Relaxed structures from a DFT study of CH2C(CH)CH2 adsorbed on Ru(10-15)

They can include metastable forms and reference structures, such as a clean host or a free molecule. Learned potentials proposed many of the starting structures, and made any amorphous part.

A slab (C4H5Ru80), relaxed in rev-vdW-DF2 with the first 40 atoms held:
89
Lattice="12.5651 0 0 -1.1695 10.7792 0 0 0 22.5" pbc="T T F"
Ru 6.883 0.747 6
Ru 6.591 3.442 6
Ru 6.299 6.136 6
Ru 6.006 8.831 6
Ru 0.308 0.034 6.134
Ru 0.016 2.728 6.134
Ru -0.276 5.423 6.134
Ru -0.569 8.118 6.134
Ru 4.544 1.856 6.804
Ru 4.252 4.551 6.804
Ru 3.96 7.246 6.804
Ru 3.667 9.941 6.804
Ru 10.535 1.143 6.937
Ru 10.242 3.838 6.937
Ru 9.95 6.533 6.937
Ru 9.657 9.227 6.937
Ru 2.498 0.271 7.607
Ru 2.205 2.966 7.607
Ru 1.913 5.661 7.607
Ru 1.621 8.355 7.607
Ru 8.196 2.252 7.741
Ru 7.903 4.947 7.741
Ru 7.611 7.642 7.741
Ru 7.318 10.337 7.741
Ru 0.159 1.381 8.411
Ru -0.134 4.075 8.411
Ru -0.426 6.77 8.411
Ru -0.718 9.465 8.411
Ru 6.149 0.667 8.544
Ru 5.857 3.362 8.544
Ru 5.564 6.057 8.544
Ru 5.272 8.752 8.544
Ru 10.385 2.49 9.214
Ru 10.092 5.185 9.214
Ru 9.8 7.88 9.214
Ru 9.508 10.574 9.214
Ru 3.81 1.777 9.348
Ru 3.518 4.471 9.348
Ru 3.225 7.166 9.348
Ru 2.933 9.861 9.348
Ru 8.348 0.911 10.01
Ru 8.047 3.6 9.984
Ru 7.764 6.291 10.01
Ru 7.475 8.991 10.009
Ru 1.77 0.189 10.114
Ru 1.473 2.89 10.113
Ru 1.183 5.578 10.112
Ru 0.89 8.277 10.113
Ru 5.996 2.015 10.804
Ru 5.703 4.71 10.803
Ru 5.413 7.41 10.795
Ru 5.122 10.092 10.797
Ru 11.706 3.997 10.935
Ru 11.092 9.383 10.938
Ru 11.97 1.309 10.951
Ru 11.388 6.678 10.95
Ru 3.939 0.425 11.645
Ru 3.634 3.118 11.634
Ru 3.35 5.817 11.645
Ru 3.057 8.516 11.635
Ru 9.046 7.791 11.739
Ru 8.752 10.499 11.739
Ru 9.654 2.375 11.776
Ru 9.355 5.139 11.775
Ru 1.589 1.528 12.333
Ru 1.306 4.232 12.341
Ru 1.006 6.928 12.331
Ru 0.701 9.619 12.324
Ru 7.529 0.784 12.474
Ru 7.242 3.514 12.519
Ru 6.935 6.242 12.475
Ru 6.682 8.905 12.471
Ru 11.969 2.629 13.131
Ru 11.67 5.388 13.131
Ru 11.315 8.06 13.092
Ru 11.024 10.721 13.092
Ru 5.298 1.924 13.236
Ru 5.002 4.647 13.235
Ru 4.728 7.332 13.232
Ru 4.441 10.023 13.236
C 9.215 3.727 13.321
H 8.189 3.618 14.022
C 10.26 3.837 14.38
H 10.178 1.737 14.93
C 10.837 2.613 14.913
C 10.567 5.154 14.917
H 9.738 5.871 14.94
H 11.471 2.724 15.802
H 11.213 5.175 15.804

A slab (C4H5Ru80), relaxed in rev-vdW-DF2 with the first 40 atoms held:
89
Lattice="12.5651 0 0 -1.1695 10.7792 0 0 0 22.5" pbc="T T F"
Ru 6.883 0.747 6
Ru 6.591 3.442 6
Ru 6.299 6.136 6
Ru 6.006 8.831 6
Ru 0.308 0.034 6.134
Ru 0.016 2.728 6.134
Ru -0.276 5.423 6.134
Ru -0.569 8.118 6.134
Ru 4.544 1.856 6.804
Ru 4.252 4.551 6.804
Ru 3.96 7.246 6.804
Ru 3.667 9.941 6.804
Ru 10.535 1.143 6.937
Ru 10.242 3.838 6.937
Ru 9.95 6.533 6.937
Ru 9.657 9.227 6.937
Ru 2.498 0.271 7.607
Ru 2.205 2.966 7.607
Ru 1.913 5.661 7.607
Ru 1.621 8.355 7.607
Ru 8.196 2.252 7.741
Ru 7.903 4.947 7.741
Ru 7.611 7.642 7.741
Ru 7.318 10.337 7.741
Ru 0.159 1.381 8.411
Ru -0.134 4.075 8.411
Ru -0.426 6.77 8.411
Ru -0.718 9.465 8.411
Ru 6.149 0.667 8.544
Ru 5.857 3.362 8.544
Ru 5.564 6.057 8.544
Ru 5.272 8.752 8.544
Ru 10.385 2.49 9.214
Ru 10.092 5.185 9.214
Ru 9.8 7.88 9.214
Ru 9.508 10.574 9.214
Ru 3.81 1.777 9.348
Ru 3.518 4.471 9.348
Ru 3.225 7.166 9.348
Ru 2.933 9.861 9.348
Ru 8.345 0.907 10.007
Ru 8.057 3.605 10.015
Ru 7.782 6.294 10.027
Ru 7.47 8.986 10.013
Ru 1.766 0.189 10.114
Ru 1.476 2.885 10.107
Ru 1.175 5.582 10.114
Ru 0.883 8.277 10.117
Ru 5.996 2.01 10.799
Ru 5.703 4.715 10.801
Ru 5.412 7.404 10.798
Ru 5.12 10.105 10.797
Ru 11.966 1.291 10.936
Ru 11.676 3.99 10.936
Ru 11.383 6.685 10.939
Ru 11.097 9.384 10.947
Ru 3.921 0.426 11.633
Ru 3.634 3.118 11.646
Ru 3.327 5.814 11.638
Ru 9.624 2.389 11.734
Ru 3.045 8.511 11.651
Ru 8.743 10.513 11.73
Ru 9.325 5.069 11.819
Ru 9.002 7.825 11.805
Ru 1.571 1.541 12.32
Ru 1.291 4.224 12.328
Ru 0.995 6.922 12.343
Ru 0.725 9.628 12.334
Ru 7.55 0.823 12.472
Ru 7.227 3.474 12.466
Ru 6.93 6.216 12.527
Ru 6.64 8.944 12.466
Ru 11.914 2.633 13.085
Ru 11.655 5.341 13.091
Ru 11.283 8.034 13.081
Ru 11.037 10.761 13.092
Ru 5.3 1.933 13.232
Ru 4.974 4.596 13.237
Ru 4.675 7.357 13.235
Ru 4.419 10.033 13.23
C 9.397 7.764 13.896
C 9.524 5.24 14
C 8.747 6.483 14.161
H 9.049 4.349 14.44
H 8.986 8.604 14.481
H 10.507 5.352 14.613
C 7.401 6.405 14.672
H 6.991 7.326 15.102
H 7.136 5.499 15.227

A slab (C4H5Ru80), relaxed in rev-vdW-DF2 with the first 40 atoms held:
89
Lattice="12.5651 0 0 -1.1695 10.7792 0 0 0 22.5" pbc="T T F"
Ru 6.883 0.747 6
Ru 6.591 3.442 6
Ru 6.299 6.136 6
Ru 6.006 8.831 6
Ru 0.308 0.034 6.134
Ru 0.016 2.728 6.134
Ru -0.276 5.423 6.134
Ru -0.569 8.118 6.134
Ru 4.544 1.856 6.804
Ru 4.252 4.551 6.804
Ru 3.96 7.246 6.804
Ru 3.667 9.941 6.804
Ru 10.535 1.143 6.937
Ru 10.242 3.838 6.937
Ru 9.95 6.533 6.937
Ru 9.657 9.227 6.937
Ru 2.498 0.271 7.607
Ru 2.205 2.966 7.607
Ru 1.913 5.661 7.607
Ru 1.621 8.355 7.607
Ru 8.196 2.252 7.741
Ru 7.903 4.947 7.741
Ru 7.611 7.642 7.741
Ru 7.318 10.337 7.741
Ru 0.159 1.381 8.411
Ru -0.134 4.075 8.411
Ru -0.426 6.77 8.411
Ru -0.718 9.465 8.411
Ru 6.149 0.667 8.544
Ru 5.857 3.362 8.544
Ru 5.564 6.057 8.544
Ru 5.272 8.752 8.544
Ru 10.385 2.49 9.214
Ru 10.092 5.185 9.214
Ru 9.8 7.88 9.214
Ru 9.508 10.574 9.214
Ru 3.81 1.777 9.348
Ru 3.518 4.471 9.348
Ru 3.225 7.166 9.348
Ru 2.933 9.861 9.348
Ru 8.357 0.904 10.017
Ru 8.055 3.598 10.008
Ru 7.753 6.289 10.006
Ru 7.457 8.985 10.011
Ru 1.769 0.19 10.117
Ru 1.473 2.89 10.11
Ru 1.189 5.587 10.119
Ru 0.885 8.277 10.119
Ru 6.007 2.019 10.814
Ru 5.713 4.704 10.798
Ru 5.396 7.395 10.771
Ru 5.129 10.088 10.805
Ru 11.678 4.002 10.939
Ru 11.096 9.389 10.943
Ru 11.97 1.29 10.954
Ru 11.388 6.698 10.951
Ru 3.931 0.431 11.647
Ru 3.641 3.119 11.642
Ru 3.053 8.506 11.64
Ru 9.644 2.432 11.724
Ru 9.336 5.102 11.733
Ru 3.347 5.82 11.653
Ru 9.058 7.771 11.692
Ru 8.739 10.5 11.775
Ru 1.592 1.539 12.329
Ru 1.289 4.235 12.321
Ru 0.989 6.922 12.338
Ru 0.696 9.626 12.342
Ru 7.56 0.825 12.492
Ru 7.263 3.532 12.475
Ru 6.961 6.214 12.463
Ru 6.713 8.924 12.557
Ru 12.233 0.013 13.136
Ru 11.916 2.684 13.093
Ru 11.603 5.335 13.093
Ru 11.269 8.078 13.118
Ru 5.309 1.945 13.24
Ru 5.029 4.639 13.232
Ru 4.749 7.346 13.223
Ru 4.396 10.025 13.237
C 7.959 10.08 13.731
H 8.617 0.176 14.251
C 9.229 9.819 14.424
H 8.993 7.673 14.586
C 9.76 8.459 14.604
C 11.128 0.152 14.986
H 10.576 1.09 15.125
H 10.417 8.376 15.489
H 10.684 10.712 15.779

A slab (C4H5Ru80), relaxed in rev-vdW-DF2 with the first 40 atoms held:
89
Lattice="12.5651 0 0 -1.1695 10.7792 0 0 0 22.5" pbc="T T F"
Ru 6.883 0.747 6
Ru 6.591 3.442 6
Ru 6.299 6.136 6
Ru 6.006 8.831 6
Ru 0.308 0.034 6.134
Ru 0.016 2.728 6.134
Ru -0.276 5.423 6.134
Ru -0.569 8.118 6.134
Ru 4.544 1.856 6.804
Ru 4.252 4.551 6.804
Ru 3.96 7.246 6.804
Ru 3.667 9.941 6.804
Ru 10.535 1.143 6.937
Ru 10.242 3.838 6.937
Ru 9.95 6.533 6.937
Ru 9.657 9.227 6.937
Ru 2.498 0.271 7.607
Ru 2.205 2.966 7.607
Ru 1.913 5.661 7.607
Ru 1.621 8.355 7.607
Ru 8.196 2.252 7.741
Ru 7.903 4.947 7.741
Ru 7.611 7.642 7.741
Ru 7.318 10.337 7.741
Ru 0.159 1.381 8.411
Ru -0.134 4.075 8.411
Ru -0.426 6.77 8.411
Ru -0.718 9.465 8.411
Ru 6.149 0.667 8.544
Ru 5.857 3.362 8.544
Ru 5.564 6.057 8.544
Ru 5.272 8.752 8.544
Ru 10.385 2.49 9.214
Ru 10.092 5.185 9.214
Ru 9.8 7.88 9.214
Ru 9.508 10.574 9.214
Ru 3.81 1.777 9.348
Ru 3.518 4.471 9.348
Ru 3.225 7.166 9.348
Ru 2.933 9.861 9.348
Ru 8.367 0.904 10.028
Ru 8.054 3.596 10.013
Ru 7.761 6.297 10.006
Ru 7.473 8.995 10.015
Ru 1.76 0.193 10.114
Ru 1.468 2.888 10.117
Ru 1.182 5.578 10.114
Ru 0.892 8.275 10.107
Ru 5.997 2.014 10.798
Ru 5.704 4.715 10.798
Ru 5.411 7.4 10.799
Ru 5.119 10.104 10.801
Ru 11.968 1.296 10.938
Ru 11.682 3.995 10.947
Ru 11.381 6.681 10.936
Ru 11.091 9.38 10.936
Ru 3.912 0.424 11.638
Ru 3.337 5.816 11.633
Ru 3.05 8.508 11.646
Ru 3.63 3.122 11.651
Ru 9.328 5.123 11.729
Ru 9.04 7.779 11.734
Ru 9.587 2.435 11.805
Ru 8.74 10.458 11.82
Ru 1.579 1.533 12.344
Ru 1.31 4.239 12.334
Ru 0.987 6.93 12.32
Ru 0.707 9.613 12.328
Ru 7.516 0.826 12.528
Ru 7.226 3.554 12.466
Ru 6.965 6.213 12.471
Ru 6.643 8.864 12.466
Ru 11.868 2.645 13.081
Ru 11.622 5.372 13.092
Ru 11.33 8.022 13.085
Ru 11.07 10.73 13.09
Ru 5.26 1.967 13.235
Ru 5.004 4.643 13.23
Ru 4.715 7.322 13.232
Ru 4.39 9.985 13.236
C 9.981 2.375 13.896
C 8.946 10.632 14
C 9.334 1.093 14.161
H 8.477 9.74 14.442
H 9.568 3.215 14.479
H 9.93 10.752 14.612
C 7.989 1.012 14.673
H 7.578 1.931 15.105
H 7.725 0.104 15.225
